Relaxed structures: Cmc21 Mg2PN3(100) on P21212 As2SO6(001)

2 cells of Mg2PN3(100) on 1 of As2SO6(001), with [001] along [100]; the film is strained by +1.8% and −1.6% in the plane and −0.2% along its normal. The learned potential PET-MAD placed the film on the substrate, for up to three pairs of terminations. DFT then relaxed up to 6 Å on each side of the interface, with the rest of the substrate held and the rest of the film rigid, and the same atoms of each slab alone.

The interface (16 As, 32 Mg, 48 N, 48 O, 16 P and 8 S atoms), relaxed in r2SCAN+rVV10:
168
Lattice="4.6138 0 0 0 11.4766 0 0 0 50.4" pbc="T T F"
O 2.846 4.641 6.574
O 1.692 6.801 6.566
S 2.292 5.737 7.324
As 3.345 2.289 7.361
As 1.267 9.22 7.36
O 0.397 2.791 7.625
O 4.209 8.739 7.622
O 3.558 0.543 8.182
O 3.41 6.267 8.235
O 1.085 10.937 8.212
O 1.244 5.235 8.33
O 1.915 8.481 8.848
O 2.7 2.986 8.871
S 0.002 0.009 9.141
As 1.04 3.545 9.137
As 3.581 7.932 9.111
O 0.572 1.081 9.931
O 4.017 10.431 9.926
O 2.887 4.669 11.24
O 1.727 6.805 11.236
S 2.307 5.738 12.017
As 3.384 2.21 12.083
As 1.23 9.267 12.083
O 0.434 2.746 12.362
O 4.18 8.73 12.362
O 3.538 0.527 12.983
O 1.231 5.212 12.955
O 3.383 6.265 12.955
O 1.076 10.95 12.983
O 2.741 2.992 13.575
O 1.873 8.485 13.575
S 0 0 13.921
As 1.077 3.529 13.854
As 3.537 7.948 13.854
O 0.577 1.068 14.7
O 4.036 10.409 14.7
O 2.884 4.671 15.902
O 1.729 6.806 15.902
As 3.384 2.21 16.748
S 2.307 5.738 16.682
As 1.23 9.267 16.748
O 0.434 2.746 17.027
O 4.18 8.73 17.027
O 3.538 0.527 17.648
O 1.231 5.212 17.62
O 3.383 6.265 17.62
O 1.076 10.95 17.648
O 2.741 2.992 18.24
O 1.873 8.485 18.24
As 1.077 3.529 18.519
As 3.537 7.948 18.519
S 0 0 18.585
O 0.576 1.083 19.362
O 4.033 10.415 19.366
O 3.009 4.738 20.595
O 1.908 6.932 20.767
As 3.356 2.105 21.426
S 2.389 5.743 21.417
O 0.435 2.579 21.771
O 3.368 0.456 22.23
O 1.193 5.139 22.184
O 3.351 6.136 22.553
O 2.731 2.999 22.9
As 3.701 8.03 22.873
As 1.071 3.499 23.126
S 3.567 0.052 23.729
O 2.133 8.246 23.65
O 4.338 10.295 23.653
O 2.22 11.34 24.263
O 4.274 1.158 24.387
O 4.418 7.528 24.482
As 1.538 7.012 24.846
Mg 1.803 10.542 26.049
Mg 4.163 2.369 26.091
Mg 1.884 4.325 26.293
N 1.65 8.086 26.333
Mg 4.07 8.456 26.255
N 1.679 2.352 26.407
N 3.991 4.54 26.417
N 3.93 10.378 26.527
P 4.279 5.399 27.737
N 1.336 5.747 27.743
N 3.64 6.998 27.724
N 1.315 0.052 27.831
N 3.63 1.27 27.84
P 1.978 1.605 27.788
P 2.003 7.248 27.799
P 4.275 11.198 27.85
N 1.658 8.146 29.074
N 1.664 2.441 29.159
N 3.972 4.702 29.168
N 3.983 10.395 29.24
Mg 4.149 2.604 29.355
Mg 1.84 4.483 29.404
Mg 4.142 8.34 29.364
Mg 1.85 10.256 29.382
Mg 1.846 1.648 31.054
Mg 4.15 5.487 31.067
Mg 1.839 7.386 31.061
Mg 4.158 11.237 31.083
N 3.974 1.813 31.289
N 1.669 5.331 31.287
N 3.974 7.552 31.289
N 1.669 11.07 31.287
P 4.291 2.64 32.645
N 1.328 2.957 32.645
N 3.636 4.188 32.647
P 1.983 4.505 32.645
P 4.291 8.379 32.645
N 1.328 8.695 32.645
N 3.636 9.926 32.647
P 1.983 10.243 32.645
N 3.976 1.81 34.001
N 1.667 5.334 34.001
N 3.976 7.548 34.001
N 1.667 11.072 34.001
Mg 1.853 1.657 34.226
Mg 4.16 5.487 34.228
Mg 1.853 7.396 34.226
Mg 4.16 11.225 34.228
Mg 4.16 2.617 35.902
Mg 1.852 4.527 35.905
Mg 4.16 8.355 35.902
Mg 1.852 10.266 35.905
N 1.669 2.462 36.128
N 3.974 4.683 36.13
N 1.669 8.2 36.128
N 3.974 10.421 36.13
N 1.328 0.088 37.486
N 3.636 1.319 37.488
P 1.983 1.635 37.486
P 4.291 5.51 37.486
N 1.328 5.826 37.486
N 3.636 7.057 37.488
P 1.983 7.374 37.486
P 4.291 11.248 37.486
N 1.667 2.465 38.842
N 3.976 4.679 38.842
N 1.667 8.203 38.842
N 3.976 10.417 38.842
Mg 4.16 2.618 39.069
Mg 1.853 4.527 39.067
Mg 4.16 8.356 39.069
Mg 1.853 10.265 39.067
Mg 1.848 1.656 40.74
Mg 4.156 5.488 40.737
Mg 1.848 7.395 40.74
Mg 4.156 11.226 40.737
N 3.979 1.824 40.968
N 1.673 5.321 40.966
N 3.979 7.562 40.968
N 1.673 11.06 40.966
N 1.339 2.964 42.327
N 3.647 4.183 42.328
N 1.339 8.702 42.327
N 3.647 9.921 42.328
P 4.299 2.627 42.352
P 1.992 4.521 42.353
P 4.299 8.365 42.352
P 1.992 10.259 42.353
N 3.999 1.807 43.714
N 1.692 5.34 43.715
N 3.999 7.546 43.714
N 1.692 11.078 43.715
Mg 1.889 1.637 43.819
Mg 4.196 5.512 43.82
Mg 1.889 7.375 43.819
Mg 4.196 11.251 43.82

The strained slab of Cmc21 Mg2PN3(100) alone (32 Mg, 48 N and 16 P atoms), relaxed in r2SCAN+rVV10:
96
Lattice="4.6138 0 0 0 11.4766 0 0 0 30.72" pbc="T T F"
Mg 4.189 2.66 6.607
Mg 1.881 4.518 6.607
Mg 4.188 8.398 6.608
Mg 1.881 10.255 6.608
N 1.682 2.48 6.7
N 3.989 4.698 6.699
N 1.681 8.217 6.699
N 3.988 10.436 6.7
N 1.33 0.107 8.092
N 3.637 1.332 8.092
P 1.983 1.66 8.067
P 4.289 5.517 8.067
N 1.33 5.845 8.092
N 3.636 7.07 8.092
P 1.982 7.398 8.067
P 4.29 11.256 8.067
N 1.662 2.465 9.447
N 3.969 4.713 9.447
N 1.662 8.203 9.447
N 3.969 10.451 9.447
Mg 4.141 2.637 9.687
Mg 1.835 4.54 9.686
Mg 4.141 8.375 9.687
Mg 1.835 10.279 9.686
Mg 1.836 1.668 11.355
Mg 4.143 5.51 11.356
Mg 1.836 7.406 11.355
Mg 4.143 11.248 11.356
N 3.966 1.83 11.585
N 1.661 5.348 11.584
N 3.966 7.568 11.585
N 1.661 11.086 11.584
P 4.283 2.657 12.941
N 1.32 2.974 12.941
N 3.628 4.204 12.943
P 1.975 4.521 12.941
P 4.283 8.395 12.941
N 1.32 8.712 12.941
N 3.628 9.943 12.943
P 1.975 10.259 12.941
N 3.968 1.826 14.297
N 1.659 5.35 14.297
N 3.968 7.565 14.297
N 1.659 11.089 14.297
Mg 1.845 1.674 14.522
Mg 4.152 5.503 14.524
Mg 1.845 7.412 14.522
Mg 4.152 11.242 14.524
Mg 4.152 2.633 16.198
Mg 1.844 4.544 16.201
Mg 4.152 8.371 16.198
Mg 1.844 10.282 16.201
N 1.661 2.478 16.424
N 3.966 4.699 16.426
N 1.661 8.217 16.424
N 3.966 10.437 16.426
N 1.32 0.104 17.782
N 3.628 1.335 17.784
P 1.975 1.652 17.782
P 4.283 5.526 17.782
N 1.32 5.843 17.782
N 3.628 7.074 17.784
P 1.975 7.39 17.782
P 4.283 11.264 17.782
N 1.659 2.481 19.138
N 3.968 4.696 19.138
N 1.659 8.22 19.138
N 3.968 10.434 19.138
Mg 4.152 2.634 19.365
Mg 1.845 4.543 19.363
Mg 4.152 8.372 19.365
Mg 1.845 10.281 19.363
Mg 1.84 1.673 21.036
Mg 4.148 5.505 21.033
Mg 1.84 7.411 21.036
Mg 4.148 11.243 21.033
N 3.971 1.84 21.264
N 1.665 5.338 21.263
N 3.971 7.579 21.264
N 1.665 11.076 21.263
P 4.291 2.643 22.648
N 1.331 2.98 22.624
N 3.639 4.199 22.624
P 1.984 4.537 22.649
P 4.291 8.382 22.648
N 1.331 8.719 22.624
N 3.639 9.938 22.624
P 1.984 10.275 22.649
N 3.991 1.824 24.01
N 1.684 5.356 24.011
N 3.991 7.562 24.01
N 1.684 11.095 24.011
Mg 1.881 1.653 24.115
Mg 4.188 5.529 24.116
Mg 1.881 7.391 24.115
Mg 4.188 11.267 24.116
